Relaxed structures from a DFT study of the reaction Si-H* + HfCl4 → Si-HfCl3* + HCl (ligand exchange on a hydrogen-ended surface) on Si(111), with one H on each top Si atom

They can include metastable forms and reference structures, such as a clean host or a free molecule. Learned potentials proposed many of the starting structures, and made any amorphous part.

A slab (H18Si54), relaxed in r2SCAN+rVV10 with the first 27 atoms held:
72
Lattice="11.531 0 0 -5.7655 9.9861 0 0 0 27.5" pbc="T T F"
H 1.922 1.11 6
H 5.765 1.11 6
H 9.609 1.11 6
H 0 4.438 6
H 3.844 4.438 6
H 7.687 4.438 6
H -1.922 7.767 6
H 1.922 7.767 6
H 5.766 7.767 6
Si 1.922 1.11 7.496
Si 5.765 1.11 7.496
Si 9.609 1.11 7.496
Si 0 4.438 7.496
Si 3.844 4.438 7.496
Si 7.687 4.438 7.496
Si -1.922 7.767 7.496
Si 1.922 7.767 7.496
Si 5.766 7.767 7.496
Si 0 0 8.28
Si 3.844 0 8.28
Si 7.687 0 8.28
Si -1.922 3.329 8.28
Si 1.922 3.329 8.28
Si 5.766 3.329 8.28
Si -3.844 6.657 8.28
Si 0 6.657 8.28
Si 3.844 6.657 8.28
Si 3.845 0 10.629
Si 7.688 0 10.63
Si -1.92 3.328 10.629
Si 1.923 3.327 10.63
Si 5.766 3.329 10.628
Si -3.842 6.658 10.629
Si 0 6.656 10.628
Si 3.844 6.657 10.63
Si -5.766 9.984 10.629
Si 0.002 2.219 11.414
Si 3.845 2.219 11.417
Si 7.689 2.219 11.416
Si -1.92 5.546 11.417
Si 1.923 5.547 11.417
Si 5.768 5.546 11.416
Si -3.842 8.877 11.417
Si 0.002 8.875 11.415
Si 3.845 8.877 11.416
Si 0.003 2.216 13.766
Si 3.846 2.22 13.77
Si 7.689 2.218 13.765
Si -1.919 5.546 13.769
Si 1.925 5.546 13.768
Si 5.766 5.548 13.767
Si -3.842 8.876 13.768
Si 0.003 8.876 13.766
Si 3.844 8.874 13.768
Si 1.925 1.109 14.531
Si 5.768 1.108 14.528
Si 9.612 1.108 14.527
Si 0.003 4.434 14.531
Si 3.847 4.438 14.531
Si 7.689 4.438 14.529
Si -1.919 7.767 14.53
Si 1.923 7.764 14.53
Si 5.768 7.766 14.53
H 1.923 1.109 16.027
H 5.77 1.107 16.024
H 9.613 1.11 16.023
H 0.005 4.435 16.026
H 3.849 4.439 16.025
H 7.688 4.436 16.025
H -1.916 7.768 16.026
H 1.919 7.763 16.026
H 5.769 7.766 16.026

A slab (Cl4H18HfSi54), relaxed in r2SCAN+rVV10 with the first 27 atoms held:
77
Lattice="11.531 0 0 -5.7655 9.9861 0 0 0 27.5" pbc="T T F"
H 1.922 1.11 6
H 5.765 1.11 6
H 9.609 1.11 6
H 0 4.438 6
H 3.844 4.438 6
H 7.687 4.438 6
H -1.922 7.767 6
H 1.922 7.767 6
H 5.766 7.767 6
Si 1.922 1.11 7.496
Si 5.765 1.11 7.496
Si 9.609 1.11 7.496
Si 0 4.438 7.496
Si 3.844 4.438 7.496
Si 7.687 4.438 7.496
Si -1.922 7.767 7.496
Si 1.922 7.767 7.496
Si 5.766 7.767 7.496
Si 0 0 8.28
Si 3.844 0 8.28
Si 7.687 0 8.28
Si -1.922 3.329 8.28
Si 1.922 3.329 8.28
Si 5.766 3.329 8.28
Si -3.844 6.657 8.28
Si 0 6.657 8.28
Si 3.844 6.657 8.28
Si 3.845 0.001 10.626
Si 7.687 0.004 10.63
Si 11.529 0 10.626
Si -1.923 3.331 10.632
Si 1.923 3.329 10.628
Si 5.768 3.332 10.631
Si -3.843 6.657 10.632
Si -0.002 6.657 10.628
Si 3.845 6.658 10.629
Si 0.001 2.221 11.409
Si 3.844 2.22 11.412
Si 7.688 2.221 11.426
Si -1.921 5.548 11.429
Si 1.922 5.55 11.413
Si 5.766 5.548 11.427
Si -3.844 8.879 11.411
Si 0.002 8.877 11.411
Si 3.843 8.878 11.412
Si 0.004 2.218 13.757
Si 3.844 2.221 13.761
Si 7.689 2.21 13.783
Si -1.911 5.554 13.788
Si 1.924 5.551 13.762
Si 5.756 5.555 13.785
Si -3.844 8.881 13.76
Si 0.005 8.878 13.76
Si 3.841 8.875 13.762
Si 1.925 1.111 14.528
Si 5.758 1.106 14.531
Si 9.622 1.105 14.529
Si 0.012 4.43 14.533
Si 3.835 4.434 14.533
Si 7.687 4.44 14.516
Si -1.92 7.783 14.531
Si 1.921 7.767 14.531
Si 5.767 7.78 14.533
H 1.922 1.111 16.023
H 5.737 1.09 16.024
H 9.65 1.092 16.022
H 0.038 4.414 16.026
H 3.81 4.415 16.025
H 7.684 4.436 16.024
H -1.918 7.817 16.024
H 1.922 7.765 16.026
H 5.77 7.808 16.026
Cl 7.719 2.212 18.08
Cl 5.742 5.531 18.076
Cl -1.922 5.58 18.058
Hf 7.693 4.445 18.668
Cl 7.704 4.457 20.966

A slab (Cl4H18HfSi54), relaxed in r2SCAN+rVV10 with the first 27 atoms held:
77
Lattice="11.531 0 0 -5.7655 9.9861 0 0 0 27.5" pbc="T T F"
H 1.922 1.11 6
H 5.765 1.11 6
H 9.609 1.11 6
H 0 4.438 6
H 3.844 4.438 6
H 7.687 4.438 6
H -1.922 7.767 6
H 1.922 7.767 6
H 5.766 7.767 6
Si 1.922 1.11 7.496
Si 5.765 1.11 7.496
Si 9.609 1.11 7.496
Si 0 4.438 7.496
Si 3.844 4.438 7.496
Si 7.687 4.438 7.496
Si -1.922 7.767 7.496
Si 1.922 7.767 7.496
Si 5.766 7.767 7.496
Si 0 0 8.28
Si 3.844 0 8.28
Si 7.687 0 8.28
Si -1.922 3.329 8.28
Si 1.922 3.329 8.28
Si 5.766 3.329 8.28
Si -3.844 6.657 8.28
Si 0 6.657 8.28
Si 3.844 6.657 8.28
Si 0.002 0.001 10.629
Si 3.841 0.001 10.629
Si 7.687 0.004 10.626
Si -1.921 3.329 10.633
Si 1.922 3.326 10.629
Si 5.765 3.329 10.633
Si -3.844 6.658 10.633
Si -0.003 6.656 10.626
Si 3.847 6.656 10.626
Si 0.001 2.219 11.422
Si 3.844 2.219 11.422
Si 7.688 2.221 11.425
Si -1.923 5.547 11.424
Si 1.923 5.549 11.401
Si 5.768 5.547 11.424
Si -3.843 8.877 11.423
Si 0.001 8.876 11.401
Si 3.843 8.877 11.401
Si 1.924 5.552 13.744
Si 0.003 8.873 13.744
Si 3.84 8.876 13.743
Si 0.002 2.219 13.777
Si 3.844 2.218 13.776
Si 7.688 2.208 13.783
Si -1.911 5.553 13.782
Si 5.756 5.555 13.781
Si -3.843 8.877 13.777
Si 1.924 1.109 14.54
Si 5.762 1.094 14.529
Si 9.615 1.097 14.53
Si 0.016 4.441 14.529
Si 3.832 4.441 14.529
Si 7.688 4.439 14.511
Si -1.912 7.776 14.53
Si 1.923 7.767 14.514
Si 5.755 7.779 14.528
H 5.762 1.047 16.021
H 9.615 1.049 16.021
H 1.924 1.108 16.035
H 7.688 4.441 16.022
H 0.056 4.465 16.02
H 3.795 4.464 16.021
H -1.871 7.798 16.022
H 1.923 7.767 16.009
H 5.713 7.8 16.02
Cl -1.907 3.337 17.994
Cl 5.747 3.318 17.985
Cl -3.853 6.697 17.978
Hf 7.679 4.456 18.55
Cl 7.675 4.465 20.847

A slab (Cl4H18HfSi54), relaxed in r2SCAN+rVV10 with the first 27 atoms held:
77
Lattice="11.531 0 0 -5.7655 9.9861 0 0 0 27.5" pbc="T T F"
H 1.922 1.11 6
H 5.766 1.11 6
H 9.609 1.11 6
H 0 4.438 6
H 3.844 4.438 6
H 7.687 4.438 6
H -1.922 7.767 6
H 1.922 7.767 6
H 5.766 7.767 6
Si 1.922 1.11 7.496
Si 5.766 1.11 7.496
Si 9.609 1.11 7.496
Si 0 4.438 7.496
Si 3.844 4.438 7.496
Si 7.687 4.438 7.496
Si -1.922 7.767 7.496
Si 1.922 7.767 7.496
Si 5.766 7.767 7.496
Si 0 0 8.28
Si 3.844 0 8.28
Si 7.687 0 8.28
Si -1.922 3.329 8.28
Si 1.922 3.329 8.28
Si 5.766 3.329 8.28
Si -3.844 6.658 8.28
Si 0 6.658 8.28
Si 3.844 6.658 8.28
Si 0.003 0.001 10.629
Si 3.842 0.001 10.629
Si 7.688 0.003 10.625
Si -1.921 3.329 10.633
Si 1.922 3.326 10.629
Si 5.765 3.329 10.633
Si -3.844 6.658 10.633
Si -0.003 6.656 10.625
Si 3.847 6.656 10.625
Si 0.001 2.219 11.423
Si 3.844 2.219 11.423
Si 7.688 2.22 11.423
Si -1.922 5.547 11.423
Si 1.922 5.549 11.401
Si 5.767 5.547 11.423
Si -3.843 8.876 11.423
Si 0.002 8.876 11.401
Si 3.844 8.876 11.401
Si 1.922 5.552 13.744
Si 0.005 8.875 13.743
Si 3.841 8.874 13.744
Si 0.002 2.218 13.777
Si 3.844 2.219 13.777
Si 7.689 2.206 13.781
Si -1.91 5.554 13.781
Si 5.755 5.554 13.781
Si -3.843 8.877 13.778
Si 1.923 1.109 14.54
Si 5.763 1.095 14.53
Si 9.615 1.095 14.53
Si 0.016 4.441 14.53
Si 3.83 4.442 14.529
Si 7.689 4.438 14.506
Si -1.91 7.778 14.53
Si 1.923 7.767 14.514
Si 5.756 7.777 14.53
H 5.766 1.047 16.021
H 9.614 1.047 16.021
H 1.923 1.109 16.036
H 7.689 4.437 16.016
H 0.055 4.466 16.022
H 3.79 4.467 16.021
H -1.866 7.8 16.021
H 1.923 7.767 16.009
H 5.714 7.798 16.022
Cl -1.903 3.311 17.979
Cl 5.745 3.324 17.976
Cl -3.832 6.682 17.973
Hf 7.69 4.44 18.539
Cl 7.686 4.444 20.837

A slab (Cl3H17HfSi54), relaxed in r2SCAN+rVV10 with the first 27 atoms held:
75
Lattice="11.531 0 0 -5.7655 9.9861 0 0 0 27.5" pbc="T T F"
H 1.922 1.11 6
H 5.766 1.11 6
H 9.609 1.11 6
H 0 4.438 6
H 3.844 4.438 6
H 7.687 4.438 6
H -1.922 7.767 6
H 1.922 7.767 6
H 5.766 7.767 6
Si 1.922 1.11 7.496
Si 5.766 1.11 7.496
Si 9.609 1.11 7.496
Si 0 4.438 7.496
Si 3.844 4.438 7.496
Si 7.687 4.438 7.496
Si -1.922 7.767 7.496
Si 1.922 7.767 7.496
Si 5.766 7.767 7.496
Si 0 0 8.28
Si 3.844 0 8.28
Si 7.687 0 8.28
Si -1.922 3.329 8.28
Si 1.922 3.329 8.28
Si 5.766 3.329 8.28
Si -3.844 6.658 8.28
Si 0 6.658 8.28
Si 3.844 6.658 8.28
Si 0.003 0.002 10.629
Si 3.841 0.002 10.629
Si 7.688 0.006 10.626
Si -1.922 3.329 10.633
Si 1.922 3.326 10.629
Si 5.766 3.329 10.633
Si -3.843 6.657 10.633
Si -0.004 6.655 10.626
Si 3.849 6.655 10.626
Si 0 2.219 11.423
Si 3.845 2.219 11.422
Si 7.688 2.223 11.427
Si -1.924 5.546 11.427
Si 1.923 5.549 11.396
Si 5.77 5.546 11.427
Si -3.843 8.876 11.423
Si 0.002 8.876 11.396
Si 3.843 8.876 11.397
Si 1.922 5.553 13.737
Si 0.005 8.874 13.737
Si 3.84 8.874 13.738
Si 0 2.219 13.778
Si 3.845 2.219 13.778
Si 7.688 2.226 13.787
Si -1.927 5.544 13.787
Si 5.773 5.544 13.787
Si -3.843 8.876 13.778
Si 1.923 1.109 14.539
Si 5.768 1.095 14.522
Si 9.61 1.095 14.524
Si 0.014 4.445 14.522
Si 3.833 4.445 14.521
Si -1.907 7.773 14.523
Si 1.923 7.767 14.508
Si 5.754 7.774 14.522
Si 7.689 4.438 14.614
H 5.767 1.041 16.015
H 9.611 1.044 16.016
H 1.923 1.11 16.035
H 0.059 4.47 16.015
H 3.787 4.47 16.014
H -1.862 7.801 16.016
H 1.922 7.768 16.004
H 5.71 7.8 16.014
Hf 7.691 4.436 17.303
Cl 5.787 3.338 17.976
Cl 9.595 3.34 17.979
Cl 7.688 6.634 17.975

A slab (Cl3H17HfSi54), relaxed in r2SCAN+rVV10 with the first 27 atoms held:
75
Lattice="11.531 0 0 -5.7655 9.9861 0 0 0 27.5" pbc="T T F"
H 1.922 1.11 6
H 5.766 1.11 6
H 9.609 1.11 6
H 0 4.438 6
H 3.844 4.438 6
H 7.687 4.438 6
H -1.922 7.767 6
H 1.922 7.767 6
H 5.766 7.767 6
Si 1.922 1.11 7.496
Si 5.766 1.11 7.496
Si 9.609 1.11 7.496
Si 0 4.438 7.496
Si 3.844 4.438 7.496
Si 7.687 4.438 7.496
Si -1.922 7.767 7.496
Si 1.922 7.767 7.496
Si 5.766 7.767 7.496
Si 0 0 8.28
Si 3.844 0 8.28
Si 7.687 0 8.28
Si -1.922 3.329 8.28
Si 1.922 3.329 8.28
Si 5.766 3.329 8.28
Si -3.844 6.658 8.28
Si 0 6.658 8.28
Si 3.844 6.658 8.28
Si 0.003 0.002 10.629
Si 3.841 0.002 10.629
Si 7.687 0.006 10.626
Si -1.922 3.329 10.633
Si 1.922 3.326 10.629
Si 5.766 3.329 10.633
Si -3.843 6.657 10.633
Si -0.004 6.655 10.626
Si 3.849 6.655 10.626
Si 0 2.219 11.423
Si 3.845 2.219 11.423
Si 7.688 2.223 11.428
Si -1.924 5.546 11.427
Si 1.923 5.549 11.397
Si 5.77 5.546 11.427
Si -3.843 8.876 11.423
Si 0.002 8.875 11.396
Si 3.843 8.876 11.397
Si 1.923 5.553 13.738
Si 0.006 8.873 13.737
Si 3.84 8.874 13.738
Si 0.001 2.219 13.778
Si 3.845 2.219 13.777
Si 7.688 2.226 13.788
Si -1.927 5.544 13.786
Si 5.773 5.545 13.786
Si -3.843 8.876 13.778
Si 1.924 1.109 14.539
Si 5.768 1.094 14.522
Si 9.61 1.095 14.524
Si 0.014 4.446 14.522
Si 3.834 4.445 14.523
Si -1.908 7.773 14.522
Si 1.924 7.766 14.509
Si 5.754 7.773 14.522
Si 7.689 4.438 14.615
H 5.765 1.041 16.015
H 9.612 1.044 16.017
H 1.924 1.11 16.035
H 0.06 4.47 16.015
H 3.791 4.469 16.016
H -1.864 7.798 16.015
H 1.923 7.767 16.005
H 5.71 7.8 16.014
Hf 7.691 4.435 17.305
Cl 5.798 3.323 17.982
Cl -1.931 3.355 17.989
Cl 7.672 6.634 17.973
